Relaxed point defects in BaTeSeSr2Be2O3 (R3)

Each is one defect in a periodic cell, named by the atoms that it adds and removes. Nearby atoms may have rearranged, and its site needn't be the most stable one. Unless it was free, the lattice is the bulk crystal's, which may come from another functional.

Se in place of one Be atom (Ba6Be11O18Se7Sr12Te6, charge +2), relaxed in r2SCAN:
60
Lattice="4.8449 -8.3916 0 2.4224 1.3986 11.1073 -9.6897 -8.3916 0" pbc="T T T"
Te -4.882 -11.206 2.049
Te -0.008 -11.226 2.024
Te -7.286 -7.018 2.071
Te -2.395 -6.986 2.083
Te 2.424 -6.956 2.088
Te 0.025 -2.81 2.081
Sr -2.677 -9.695 3.876
Sr 2.653 -9.631 3.897
Sr -4.836 -5.823 3.895
Sr -4.835 -13.991 3.982
Sr -7.272 -9.817 3.996
Sr 0.021 -5.579 4.009
Se -0.023 -11.113 5.272
O -3.27 -11.301 5.723
Be -4.83 -11.198 5.71
O 1.523 -8.288 5.738
O 3.946 -7.188 5.726
Be -7.268 -7.003 5.749
Be -2.432 -6.971 5.739
Be 2.424 -7.015 5.699
O -3.116 -5.577 5.741
Be 0.015 -2.811 5.744
O -3.048 -13.988 5.787
O -5.451 -9.797 5.762
Be -4.857 -8.389 5.842
Be 4.872 -8.409 5.829
O -3.323 -8.221 5.77
O -5.737 -7.134 5.789
O -0.906 -7.108 5.821
O 1.806 -5.62 5.786
Be 2.448 -4.217 5.822
O 3.983 -4.057 5.768
O -0.902 -4.046 5.789
O 1.537 -2.978 5.772
O -0.62 -1.416 5.793
O 1.546 0.137 5.781
Be -2.517 -12.594 5.91
O -0.871 -12.456 5.94
O 1.549 -11.304 5.946
Be -2.376 -4.277 5.905
Be 0.031 -8.272 5.973
O -0.655 -9.761 6.131
Sr 4.794 -5.644 7.539
Sr 2.422 -1.428 7.537
Sr 2.526 -9.669 7.646
Sr -4.805 -5.728 7.645
Sr 0.059 -5.535 7.589
Sr -2.622 -9.763 7.662
Se -2.439 -12.6 9.129
Se -2.42 -4.183 9.15
Se -0.006 -8.355 9.171
Se 4.87 -8.381 9.236
Se 2.44 -4.203 9.23
Se -4.887 -8.4 9.264
Ba -0.017 -11.199 11.036
Ba -2.413 -6.98 11.078
Ba 2.429 -6.985 11.098
Ba 7.251 -6.986 11.096
Ba 0.025 -2.801 11.076
Ba 4.823 -2.82 11.089

Se in place of one Be atom (Ba6Be11O18Se7Sr12Te6, charge +1, atomic moments summing to 0.7 μB), loosely relaxed in r2SCAN:
60
Lattice="4.8449 -8.3916 0 2.4224 1.3986 11.1073 -9.6897 -8.3916 0" pbc="T T T"
Te -0.057 -11.257 2.021
Te -4.977 -11.243 2.013
Te -7.281 -6.994 2.1
Te -2.39 -6.989 2.073
Te 2.425 -7.003 2.09
Te -0.001 -2.848 2.097
Sr -2.829 -9.714 3.819
Sr -4.785 -5.713 3.923
Sr -4.855 -14 3.992
Sr -7.312 -9.805 4.003
Sr 2.572 -9.747 3.967
Sr 0.039 -5.683 4.061
Se -0.281 -10.814 5.144
O -0.876 -12.408 5.657
O -3.303 -11.29 5.735
O 1.666 -11.348 5.714
Be -4.852 -11.184 5.726
O -5.473 -9.779 5.73
O 3.978 -7.163 5.742
Be -7.244 -6.979 5.722
Be 2.456 -7.006 5.744
O -3.039 -5.628 5.729
Be 0.03 -2.828 5.738
O -3.027 -13.964 5.757
Be -2.487 -12.56 5.785
Be -4.854 -8.375 5.833
Be 4.874 -8.407 5.839
O -3.314 -8.262 5.764
O 1.555 -8.256 5.788
O -5.712 -7.104 5.768
Be -2.402 -7.027 5.771
O 1.819 -5.615 5.819
Be -2.363 -4.258 5.768
Be 2.451 -4.212 5.845
O -0.841 -4.096 5.778
O 3.984 -4.056 5.786
O 1.558 -2.965 5.786
O -0.592 -1.423 5.787
O 1.557 0.164 5.787
O -0.886 -7.201 5.923
Be 0.093 -8.316 6.193
O -0.333 -9.832 6.636
Sr 2.381 -9.855 7.547
Sr -4.8 -5.569 7.53
Sr 4.845 -5.635 7.528
Sr 2.41 -1.401 7.528
Sr -2.574 -9.76 7.642
Sr 0.028 -5.531 7.609
Se -2.439 -12.594 9.151
Se 4.84 -8.414 9.214
Se -4.89 -8.35 9.208
Se -2.44 -4.2 9.224
Se 2.433 -4.195 9.219
Se -0.009 -8.273 9.295
Ba -0.05 -11.189 11.043
Ba -2.452 -6.967 11.075
Ba 2.431 -7.009 11.083
Ba 7.25 -7.005 11.091
Ba -0.002 -2.791 11.077
Ba 4.789 -2.84 11.067

Te in place of one Ba atom (Ba5Be12O18Se6Sr12Te7, charge +2), loosely relaxed in r2SCAN:
60
Lattice="4.8449 -8.3916 0 2.4224 1.3986 11.1073 -9.6897 -8.3916 0" pbc="T T T"
Te 4.81 -8.352 0.117
Te 2.738 -7.192 1.839
Te -7.603 -7.166 1.861
Te 0.015 -2.509 1.895
Te -4.868 -11.2 2.102
Te -0.027 -11.205 2.113
Te -2.413 -6.962 2.11
Sr -2.453 -9.793 4.038
Sr 2.423 -9.837 4.039
Sr -0.053 -5.561 4.048
Sr -4.878 -13.961 4.067
Sr -7.245 -9.783 4.061
Sr -4.834 -5.546 4.067
O -3.058 -13.977 5.731
O 1.512 -8.233 5.699
O -5.753 -7.144 5.695
Be -7.281 -6.988 5.726
Be -2.431 -6.971 5.737
Be 2.41 -6.988 5.719
O 1.779 -5.587 5.667
O -0.914 -4.024 5.717
O 1.51 -11.317 5.798
Be -4.852 -11.186 5.797
Be -0.021 -11.173 5.777
O -5.48 -9.785 5.82
O -0.66 -9.774 5.795
Be -4.856 -8.385 5.819
Be -0.017 -8.377 5.797
Be 4.835 -8.382 5.844
O -3.325 -8.22 5.819
O -0.9 -7.115 5.759
O 3.931 -7.139 5.82
O -3.071 -5.577 5.781
Be -2.445 -4.177 5.844
Be 2.418 -4.188 5.815
O 3.946 -4.042 5.809
O 1.514 -2.943 5.763
Be -0.008 -2.78 5.759
O -0.647 -1.389 5.841
O 1.516 0.16 5.783
Be -2.427 -12.581 5.851
O -0.9 -12.43 5.861
O -3.322 -11.333 5.883
Sr 2.375 -9.768 7.521
Sr -2.431 -9.725 7.518
Sr -0.002 -5.573 7.519
Sr -4.853 -5.647 7.557
Sr 4.866 -5.606 7.555
Sr 2.407 -1.382 7.562
Se -0.023 -8.395 9.233
Se -2.427 -4.176 9.224
Se 2.418 -4.218 9.238
Se -4.967 -8.346 9.34
Se 5.051 -8.262 9.417
Se -2.424 -12.955 9.484
Ba -4.852 -11.17 11.058
Ba -0.003 -11.179 11.1
Ba -2.435 -6.996 11.088
Ba 2.398 -7.018 11.072
Ba -0.017 -2.788 11.074

Te in place of one Ba atom (Ba5Be12O18Se6Sr12Te7, charge +4), loosely relaxed in r2SCAN:
60
Lattice="4.8449 -8.3916 0 2.4224 1.3986 11.1073 -9.6897 -8.3916 0" pbc="T T T"
Ba -0.091 -8.348 0.013
Te 2.552 -7.021 1.836
Te -7.907 -7.724 1.942
Te 0.367 -1.761 1.922
Te -4.82 -11.222 2.081
Te 0.014 -11.217 2.088
Te -2.445 -6.934 2.109
Sr -4.913 -13.985 4.022
Sr -2.414 -9.795 4.021
Sr 2.451 -9.766 4.025
Sr 0.04 -5.716 4.067
Sr -4.78 -5.577 4.069
Sr -7.012 -9.889 4.288
O -0.881 -4.062 5.618
O -3.048 -14.021 5.677
O 1.535 -11.353 5.706
Be 0.005 -11.211 5.707
O 1.523 -8.246 5.697
O -5.733 -7.196 5.665
Be -7.266 -7.034 5.723
Be -2.405 -12.63 5.791
O -0.879 -12.461 5.808
O -3.284 -11.375 5.847
O -0.624 -9.809 5.787
Be -0.001 -8.406 5.808
Be 4.861 -8.426 5.846
O -0.88 -7.15 5.786
O 3.959 -7.177 5.783
Be -2.405 -6.994 5.77
Be 2.438 -7.015 5.753
O -3.042 -5.602 5.795
O 1.814 -5.615 5.783
Be -2.407 -4.205 5.752
O 3.943 -4.019 5.756
O 1.517 -2.966 5.839
Be -0.004 -2.806 5.765
O 1.545 0.105 5.842
Be -4.799 -11.21 5.882
Be -4.814 -8.396 5.923
O -3.291 -8.24 5.87
Be 2.419 -4.204 5.868
O -0.652 -1.422 5.896
O -5.393 -9.81 6.094
Sr -2.379 -9.789 7.473
Sr 2.291 -9.837 7.469
Sr -4.825 -5.613 7.514
Sr -0.019 -5.566 7.523
Sr 4.821 -5.579 7.463
Sr 2.362 -1.405 7.652
Se -0.064 -8.412 9.244
Se -2.513 -12.832 9.335
Se -2.454 -4.168 9.255
Se 2.397 -4.154 9.293
Se -5.303 -8.102 9.427
Se 5.055 -8.131 9.405
Te 6.962 -6.762 10.746
Ba -4.891 -11.096 11.081
Ba 0.016 -11.1 11.082
Ba -2.45 -7.005 11.094
Ba -0.104 -2.855 11.063

Te in place of one Ba atom (Ba5Be12O18Se6Sr12Te7, charge -2), loosely relaxed in r2SCAN:
60
Lattice="4.8449 -8.3916 0 2.4224 1.3986 11.1073 -9.6897 -8.3916 0" pbc="T T T"
Ba -2.474 -12.658 0.009
Ba -4.979 -8.389 0.023
Ba -0.146 -8.349 0.028
Ba -2.351 -3.992 0.038
Te -4.851 -11.184 2.112
Te -0.04 -11.177 2.104
Te -2.446 -6.932 2.118
Te -7.216 -6.93 2.208
Te 0.103 -2.959 2.207
Te 2.497 -6.828 2.31
Sr 2.499 -9.769 3.893
Sr -7.318 -9.784 4.002
Sr -2.434 -9.795 3.98
Sr -4.822 -5.593 4.049
Sr -4.74 -13.935 4.147
Sr 0.024 -5.577 4.068
O 1.553 -11.352 5.634
Be 0.022 -11.195 5.645
O -3.289 -11.347 5.697
Be -4.816 -11.19 5.744
O -5.45 -9.791 5.701
O -0.587 -9.785 5.707
O -3.295 -8.233 5.678
O 1.56 -8.23 5.721
Be -2.407 -6.989 5.741
Be 0.023 -2.781 5.74
O -0.63 -1.389 5.672
O -0.86 -12.44 5.773
Be -4.817 -8.393 5.8
Be 0.033 -8.381 5.782
O -5.712 -7.145 5.829
O -0.878 -7.142 5.824
O 3.99 -7.113 5.844
Be -7.239 -7 5.791
Be 2.463 -6.978 5.76
O -3.039 -5.597 5.837
Be -2.404 -4.201 5.817
O 1.553 -2.938 5.83
O 1.557 0.148 5.791
O -3.009 -13.99 5.944
Be -2.387 -12.577 5.904
Be 4.863 -8.391 5.879
O 1.802 -5.59 5.856
Be 2.448 -4.191 5.919
O -0.876 -4.035 5.854
O 3.984 -4.04 5.926
Sr 2.351 -9.862 7.439
Sr -2.362 -9.736 7.48
Sr 2.552 -1.404 7.541
Sr -4.895 -5.606 7.605
Sr -0.009 -5.563 7.596
Sr 4.906 -5.637 7.709
Se 4.78 -8.713 8.824
Se -2.332 -12.324 9.074
Se -4.665 -8.469 9.113
Se 0.009 -8.371 9.228
Se -2.448 -4.193 9.255
Se 2.381 -4.174 9.257
Te 5.493 -7.086 11
Ba -4.794 -11.25 11.061

Te in place of one Ba atom (Ba5Be12O18Se6Sr12Te7, charge -4), loosely relaxed in r2SCAN:
60
Lattice="4.8449 -8.3916 0 2.4224 1.3986 11.1073 -9.6897 -8.3916 0" pbc="T T T"
Ba -2.388 -12.639 0.036
Ba -4.931 -8.464 0.043
Ba -2.303 -4.258 0.024
Te -4.87 -11.237 2.142
Te 0.073 -11.234 2.076
Te -2.331 -7.075 2.082
Te 0.052 -2.934 2.149
Te -7.205 -6.991 2.258
Te 2.273 -6.853 2.536
Sr -2.421 -9.85 3.915
Sr 2.472 -9.767 3.949
Sr -4.794 -5.67 4.026
Sr -4.839 -13.985 4.103
Sr -7.412 -9.813 4.098
Sr -0.074 -5.519 4.156
O -3.38 -8.208 5.521
O -0.916 -12.452 5.586
Be -0.022 -11.22 5.583
O -0.593 -9.787 5.606
O -0.66 -1.39 5.639
O 1.505 -11.38 5.659
O -3.335 -11.29 5.694
Be -4.867 -11.164 5.748
Be -2.462 -6.993 5.695
Be -2.432 -12.534 5.846
O -5.538 -9.779 5.76
Be -4.889 -8.392 5.773
Be 0.011 -8.383 5.761
O 1.519 -8.234 5.807
O -5.774 -7.138 5.845
O 3.929 -7.119 5.842
Be -7.299 -6.967 5.806
Be 2.397 -6.965 5.761
O -3.068 -5.602 5.814
O 3.937 -4.03 5.841
O -3.064 -13.951 5.891
Be 4.788 -8.396 5.913
O -0.952 -7.187 5.906
Be -2.443 -4.206 5.881
Be -0.024 -2.762 5.876
O 1.487 0.182 5.879
O 1.749 -5.572 5.966
Be 2.405 -4.172 5.989
O -0.924 -4.017 5.989
O 1.507 -2.915 5.953
Sr -2.307 -9.479 7.411
Sr 2.161 -9.911 7.51
Sr 4.865 -5.663 7.616
Sr -4.985 -5.63 7.637
Sr 0.002 -5.604 7.682
Sr 2.462 -1.255 7.71
Se -1.926 -11.945 8.853
Se 4.517 -9.089 8.924
Se -4.596 -8.495 9.113
Se 2.467 -4.187 9.248
Se -2.501 -4.35 9.299
Se 0.099 -8.279 9.351
Te 6.284 -6.347 10.391
Ba -4.555 -11.531 11.007
Ba 2.968 -7.041 11.053

Te in place of one Ba atom (Ba5Be12O18Se6Sr12Te7, charge +1, atomic moments summing to 0.6 μB), loosely relaxed in r2SCAN:
60
Lattice="4.8449 -8.3916 0 2.4224 1.3986 11.1073 -9.6897 -8.3916 0" pbc="T T T"
Te 4.864 -8.375 0.26
Te -7.641 -7.162 1.846
Te -0.019 -2.392 1.831
Te -4.872 -11.175 2.097
Te -0.035 -11.237 2.108
Te -2.462 -6.949 2.098
Te 2.353 -6.926 2.13
Sr -2.443 -9.783 4.005
Sr -4.917 -13.942 4.061
Sr -7.251 -9.793 4.073
Sr 2.368 -9.764 4.053
Sr -4.793 -5.552 4.09
Sr -0.042 -5.609 4.086
O -3.052 -13.99 5.709
O -0.631 -9.787 5.75
O -5.745 -7.157 5.703
Be -7.274 -6.997 5.722
Be -2.42 -12.592 5.82
O -0.89 -12.439 5.845
O -3.316 -11.347 5.787
O 1.527 -11.33 5.785
Be -4.846 -11.192 5.771
Be -0.001 -11.188 5.76
O -5.48 -9.796 5.785
Be -4.837 -8.402 5.827
Be -0.005 -8.389 5.843
Be 4.837 -8.384 5.834
O -3.31 -8.247 5.77
O 1.522 -8.229 5.799
O -0.898 -7.137 5.797
O 3.943 -7.133 5.805
Be -2.429 -6.996 5.763
Be 2.416 -6.98 5.766
O -3.058 -5.592 5.82
O 1.773 -5.584 5.786
O -0.898 -4.033 5.754
O 3.945 -4.044 5.837
O 1.52 -2.935 5.766
Be -0.006 -2.78 5.753
O -0.648 -1.389 5.762
O 1.524 0.152 5.792
Be -2.429 -4.186 5.861
Be 2.415 -4.187 5.868
Sr -2.394 -9.826 7.519
Sr 2.436 -9.77 7.539
Sr -4.87 -5.655 7.585
Sr -0.001 -5.59 7.553
Sr 4.883 -5.626 7.571
Sr 2.438 -1.373 7.583
Se -4.714 -8.48 9.147
Se 0.007 -8.391 9.239
Se -2.447 -4.195 9.226
Se 2.407 -4.2 9.241
Se -2.409 -12.726 9.327
Se 4.876 -8.374 9.287
Ba -4.81 -11.192 11.029
Ba -2.432 -7.038 11.03
Ba -0.045 -2.787 11.038
Ba -0.03 -11.152 11.052
Ba 2.442 -6.994 11.099

Te in place of one Ba atom (Ba5Be12O18Se6Sr12Te7, charge -1, atomic moments summing to 0.6 μB), relaxed in r2SCAN:
60
Lattice="4.8449 -8.3916 0 2.4224 1.3986 11.1073 -9.6897 -8.3916 0" pbc="T T T"
Ba -2.456 -12.656 0.029
Ba -4.966 -8.413 0.019
Ba -2.38 -4.174 0.05
Te -4.868 -11.217 2.108
Te 0.022 -11.16 2.084
Te -2.419 -7.001 2.098
Te -7.216 -6.95 2.199
Te 0.031 -2.892 2.157
Te 2.474 -6.908 2.259
Sr -7.307 -9.771 3.989
Sr -2.427 -9.813 3.97
Sr 2.488 -9.82 3.981
Sr -4.734 -13.959 4.111
Sr -4.817 -5.608 4.057
Sr -0.034 -5.562 4.058
O 1.548 -11.351 5.728
O -3.297 -11.348 5.718
Be -4.825 -11.187 5.724
Be 0.019 -11.199 5.686
O -5.463 -9.793 5.71
O -0.593 -9.79 5.71
O -3.295 -8.249 5.681
O 1.559 -8.237 5.733
Be -2.409 -7.003 5.738
O -0.868 -12.442 5.774
Be -4.819 -8.4 5.808
Be 0.03 -8.389 5.781
O -5.717 -7.15 5.83
O -0.879 -7.149 5.807
O 3.977 -7.119 5.835
Be -7.242 -7.001 5.787
Be 2.45 -6.981 5.751
O -3.034 -5.605 5.829
O 1.794 -5.589 5.785
O -0.879 -4.036 5.848
O 1.548 -2.935 5.816
Be 0.02 -2.784 5.775
O -0.633 -1.39 5.786
O 1.546 0.146 5.816
O -3.024 -13.992 5.903
Be -2.395 -12.585 5.88
Be 4.858 -8.384 5.882
Be -2.409 -4.205 5.861
Be 2.437 -4.189 5.865
O 3.971 -4.042 5.858
Sr -2.363 -9.754 7.49
Sr 2.351 -9.829 7.503
Sr 2.533 -1.39 7.541
Sr -4.884 -5.621 7.59
Sr -0.003 -5.6 7.571
Sr 4.877 -5.575 7.629
Se 4.781 -8.6 9.034
Se -2.351 -12.381 9.116
Se -4.685 -8.478 9.11
Se 0.024 -8.382 9.242
Se 2.376 -4.181 9.233
Se -2.425 -4.199 9.25
Te 5.748 -6.71 10.894
Ba -4.841 -11.167 11.047
Ba 2.343 -6.966 11.099

Te in place of one Ba atom (Ba5Be12O18Se6Sr12Te7, charge -3, atomic moments summing to 0.6 μB), loosely relaxed in r2SCAN:
60
Lattice="4.8449 -8.3916 0 2.4224 1.3986 11.1073 -9.6897 -8.3916 0" pbc="T T T"
Ba -4.923 -8.448 0.03
Ba -2.34 -12.589 0.069
Ba -2.329 -4.261 0.051
Te -4.851 -11.214 2.142
Te 0.079 -11.205 2.128
Te -2.347 -7.07 2.094
Te -7.187 -6.969 2.234
Te 0.05 -2.908 2.151
Te 2.322 -6.895 2.399
Sr -2.423 -9.821 3.95
Sr -4.828 -13.995 4.025
Sr 2.476 -9.775 3.965
Sr -7.364 -9.804 4.07
Sr -4.803 -5.653 4.075
Sr -0.046 -5.552 4.111
Be -0.013 -11.218 5.639
O -3.366 -8.221 5.604
O -0.914 -12.451 5.705
O 1.512 -11.377 5.689
O -3.332 -11.298 5.731
Be -4.867 -11.163 5.729
O -0.603 -9.794 5.669
Be 2.397 -6.971 5.728
O -0.676 -1.399 5.717
O -3.083 -13.955 5.843
Be -2.443 -12.552 5.836
O -5.529 -9.778 5.772
Be -4.881 -8.39 5.821
Be 0.003 -8.388 5.785
O 1.515 -8.231 5.775
O 3.927 -7.131 5.779
Be -7.306 -6.971 5.8
Be -2.46 -6.995 5.75
O 3.93 -4.026 5.76
Be -0.021 -2.78 5.847
O 1.484 0.172 5.842
Be 4.795 -8.398 5.87
O -0.939 -7.175 5.886
O -5.78 -7.14 5.878
O -3.081 -5.608 5.871
O 1.764 -5.574 5.915
Be -2.442 -4.215 5.897
Be 2.402 -4.164 5.922
O -0.914 -4.038 5.941
O 1.508 -2.911 5.923
Sr 2.245 -9.88 7.499
Sr -2.327 -9.625 7.462
Sr 4.791 -5.625 7.528
Sr -0.001 -5.608 7.649
Sr -5.012 -5.638 7.689
Sr 2.455 -1.231 7.684
Se -2.091 -12.027 9.076
Se 4.533 -8.932 9.063
Se -4.589 -8.534 9.143
Se 2.463 -4.185 9.25
Se 0.103 -8.305 9.324
Se -2.477 -4.3 9.288
Te 6.516 -6.515 10.038
Ba -4.663 -11.4 11.047
Ba 2.829 -7.008 11.069

Te in place of one Sr atom (Ba6Be12O18Se6Sr11Te7, charge +2), loosely relaxed in r2SCAN:
60
Lattice="4.8449 -8.3916 0 2.4224 1.3986 11.1073 -9.6897 -8.3916 0" pbc="T T T"
Te -4.87 -11.216 2.076
Te -7.262 -6.968 2.077
Te -2.431 -6.996 2.081
Te 0.194 -11.021 2.324
Te 2.453 -7.225 2.285
Te -0.246 -2.704 2.286
Sr -4.783 -13.96 4.047
Sr -7.227 -9.758 4.021
Te 2.399 -9.786 4.021
Sr -2.51 -9.75 4.047
Sr -4.849 -5.662 4.038
Sr -0.057 -5.626 4.026
O 1.542 -8.323 5.549
Be -0.015 -11.17 5.633
O 1.58 -11.246 5.552
Be 2.422 -6.988 5.63
Be -0.023 -2.798 5.626
O -0.743 -1.382 5.579
Be -4.847 -11.21 5.749
Be 4.812 -8.369 5.743
Be -2.407 -4.178 5.743
O -3.04 -13.998 5.818
Be -2.397 -12.598 5.846
O -0.851 -12.441 5.784
O -3.313 -11.364 5.782
O -5.459 -9.802 5.777
O -0.66 -9.798 5.763
Be -0.032 -8.415 5.753
O -3.316 -8.212 5.826
O -5.76 -7.172 5.805
O -0.879 -7.14 5.784
O 3.929 -7.13 5.767
Be -7.286 -7.018 5.759
Be -2.416 -6.97 5.764
O -3.056 -5.56 5.775
O 1.75 -5.617 5.756
Be 2.39 -4.2 5.807
O -0.896 -4.036 5.761
O 3.922 -4.05 5.784
O 1.495 -2.93 5.75
O 1.491 0.127 5.758
Be -4.842 -8.399 5.864
Sr -2.418 -9.803 7.542
Sr 2.423 -9.773 7.533
Sr -4.866 -5.636 7.545
Sr -0.017 -5.551 7.536
Sr 4.819 -5.6 7.531
Sr 2.437 -1.415 7.526
Se 0.05 -8.39 9.196
Se 4.82 -8.43 9.207
Se -2.47 -4.137 9.197
Se -2.455 -12.59 9.288
Se -4.864 -8.439 9.28
Se 2.424 -4.179 9.284
Ba -0.035 -11.186 11.08
Ba -7.256 -7.01 11.078
Ba -2.423 -6.992 11.082
Ba 2.405 -6.98 11.071
Ba -0.032 -2.811 11.081
Ba 4.844 -2.801 11.09

Te in place of one Sr atom (Ba6Be12O18Se6Sr11Te7, charge -2), loosely relaxed in r2SCAN:
60
Lattice="4.8449 -8.3916 0 2.4224 1.3986 11.1073 -9.6897 -8.3916 0" pbc="T T T"
Ba -9.597 -8.437 0.051
Ba -2.599 -12.662 0.174
Ba -4.918 -8.45 0.185
Te 2.503 -6.986 1.946
Te -0.147 -11.167 2.006
Te 0.008 -2.953 1.968
Te -2.406 -6.952 2.096
Te -4.991 -11.183 2.204
Te -7.243 -7 2.279
Sr 2.456 -9.831 3.903
Sr -2.46 -9.741 4.008
Sr 0.119 -5.763 3.979
Sr -4.875 -13.947 4.069
Sr -7.472 -9.801 4.139
Sr -4.726 -5.428 4.142
O 1.423 -11.61 5.118
O 1.455 -8.091 5.203
O -0.353 -1.372 5.197
Be 0.041 -11.193 5.617
O -0.584 -9.787 5.625
Be 0.041 -8.387 5.631
Be 2.434 -7.015 5.604
Be -2.409 -4.217 5.645
O -0.887 -4.025 5.625
Be 0.021 -2.789 5.614
Be 4.881 -8.393 5.72
O 3.957 -7.168 5.737
O -3.056 -13.944 5.791
O -3.315 -11.284 5.774
Be -4.848 -11.142 5.775
O -5.512 -9.753 5.784
O -3.301 -8.266 5.827
O -0.887 -7.159 5.789
Be -2.406 -7.017 5.833
Be -7.222 -6.937 5.801
O 1.854 -5.592 5.794
Be -2.436 -12.544 5.882
O -0.915 -12.379 5.932
Be -4.841 -8.362 5.874
O -5.691 -7.071 5.856
O -3.008 -5.618 5.941
Be 2.455 -4.191 5.944
O 3.98 -4.022 5.863
O 1.563 0.221 5.925
O 1.523 -2.975 5.96
Sr -0.03 -5.495 7.433
Sr -2.216 -9.837 7.51
Sr 4.854 -5.702 7.546
Sr -4.81 -5.534 7.628
Sr 2.453 -1.36 7.613
Te 1.486 -10.374 8.676
Se -0.216 -8.068 9.234
Se 2.412 -4.229 9.227
Se -2.463 -12.637 9.274
Se -4.776 -8.417 9.258
Se 5.094 -8.293 9.327
Se -2.335 -4.515 9.324
Ba 2.426 -7.109 10.937
Ba 4.814 -2.84 11.034
Ba -0.134 -2.736 10.975

Te in place of one Sr atom (Ba6Be12O18Se6Sr11Te7, charge -4), loosely relaxed in r2SCAN:
60
Lattice="4.8449 -8.3916 0 2.4224 1.3986 11.1073 -9.6897 -8.3916 0" pbc="T T T"
Ba -9.391 -8.282 0.16
Ba -4.947 -8.481 0.36
Te 2.516 -6.977 1.944
Te 0.024 -2.954 1.94
Te -0.109 -11.142 1.97
Te -4.917 -11.29 2.208
Te -2.363 -6.942 2.156
Te -7.217 -6.848 2.389
Sr 2.447 -9.819 3.872
Sr -2.461 -9.793 3.982
Sr -4.884 -13.957 4.08
Sr -7.494 -9.827 4.135
Sr 0.157 -5.796 4.054
Sr -4.717 -5.41 4.12
O 1.408 -11.626 5.085
O 1.38 -8.025 5.072
O -0.319 -1.4 5.091
Be 0.036 -11.21 5.619
O -0.585 -9.804 5.635
Be 0.029 -8.398 5.643
O -0.897 -4.056 5.626
Be -0.005 -2.801 5.641
Be 4.846 -8.427 5.684
O 3.918 -7.204 5.697
Be 2.383 -7.048 5.681
Be -2.42 -4.212 5.651
O -3.339 -11.294 5.792
Be -4.877 -11.166 5.791
O -5.545 -9.774 5.786
Be -4.881 -8.382 5.834
O -3.344 -8.264 5.762
O -5.726 -7.096 5.84
Be -2.436 -7.024 5.816
Be -7.258 -6.946 5.8
O -3.085 -13.952 5.864
Be -2.451 -12.551 5.93
O -0.921 -12.399 5.92
O -0.924 -7.199 5.888
O 3.949 -4.047 5.898
O 1.524 0.21 5.924
O -3.017 -5.621 5.963
O 1.808 -5.631 5.97
Be 2.417 -4.222 6.048
O 1.504 -2.989 5.974
Sr -2.279 -9.727 7.501
Sr 4.812 -5.767 7.558
Sr -4.832 -5.613 7.633
Sr -0.206 -5.529 7.58
Sr 2.408 -1.342 7.642
Te 2.517 -9.773 8.286
Se -2.38 -12.519 9.203
Se -4.798 -8.471 9.239
Se 2.403 -4.213 9.209
Se -0.475 -8.084 9.417
Se 5.422 -8.059 9.493
Se -2.564 -4.719 9.507
Ba 0.2 -10.986 10.703
Ba 2.434 -7.217 10.706
Ba -0.22 -2.678 10.779
Ba -4.826 -11.24 11.039

Te in place of one Sr atom (Ba6Be12O18Se6Sr11Te7, charge +1, atomic moments summing to 0.6 μB), relaxed in r2SCAN:
60
Lattice="4.8449 -8.3916 0 2.4224 1.3986 11.1073 -9.6897 -8.3916 0" pbc="T T T"
Te -4.827 -11.221 2.095
Te -7.274 -6.96 2.086
Te -2.438 -6.992 2.08
Te 0.048 -2.873 2.075
Te 0.172 -11.083 2.247
Te 2.444 -7.326 2.237
Te 2.243 -9.912 3.86
Sr -4.861 -13.985 4.046
Sr -7.259 -9.758 3.987
Sr -4.873 -5.64 4.04
Sr -0.013 -5.641 3.993
Sr -2.456 -9.725 4.075
O 1.547 -11.3 5.559
Be -0.033 -2.784 5.625
O -0.713 -1.384 5.625
Be -4.845 -11.176 5.736
Be -0.018 -11.159 5.681
Be 4.789 -8.375 5.739
Be -7.304 -6.99 5.729
Be -2.453 -6.965 5.744
O 1.781 -5.545 5.686
Be -2.405 -4.192 5.724
O -0.891 -4.052 5.731
O 1.5 -2.899 5.737
O 1.481 0.157 5.732
O -3.06 -13.968 5.774
Be -2.417 -12.571 5.828
O -0.877 -12.423 5.774
O -3.313 -11.32 5.795
O -5.489 -9.782 5.756
O -0.636 -9.774 5.821
O -3.345 -8.211 5.82
O -5.776 -7.146 5.799
O -0.935 -7.134 5.754
O 3.931 -7.109 5.801
Be 2.405 -6.952 5.801
O -3.087 -5.562 5.762
Be 2.406 -4.15 5.774
O 3.94 -4.02 5.782
Be -4.87 -8.385 5.85
Be -0.017 -8.365 5.911
O 1.469 -8.106 6.126
Sr 2.451 -9.775 7.495
Sr -4.861 -5.62 7.533
Sr 0.035 -5.629 7.475
Sr 4.845 -5.591 7.522
Sr 2.404 -1.389 7.498
Sr -2.43 -9.789 7.557
Se -4.851 -8.443 9.242
Se 4.838 -8.423 9.24
Se -2.437 -4.183 9.201
Se 2.443 -4.212 9.234
Se -2.408 -12.619 9.255
Se -0.029 -8.425 9.31
Ba 2.395 -6.989 11.043
Ba 0.04 -2.836 11.048
Ba -4.807 -11.212 11.068
Ba -0.039 -11.217 11.059
Ba -2.43 -7.002 11.102
Ba 2.454 1.329 11.084
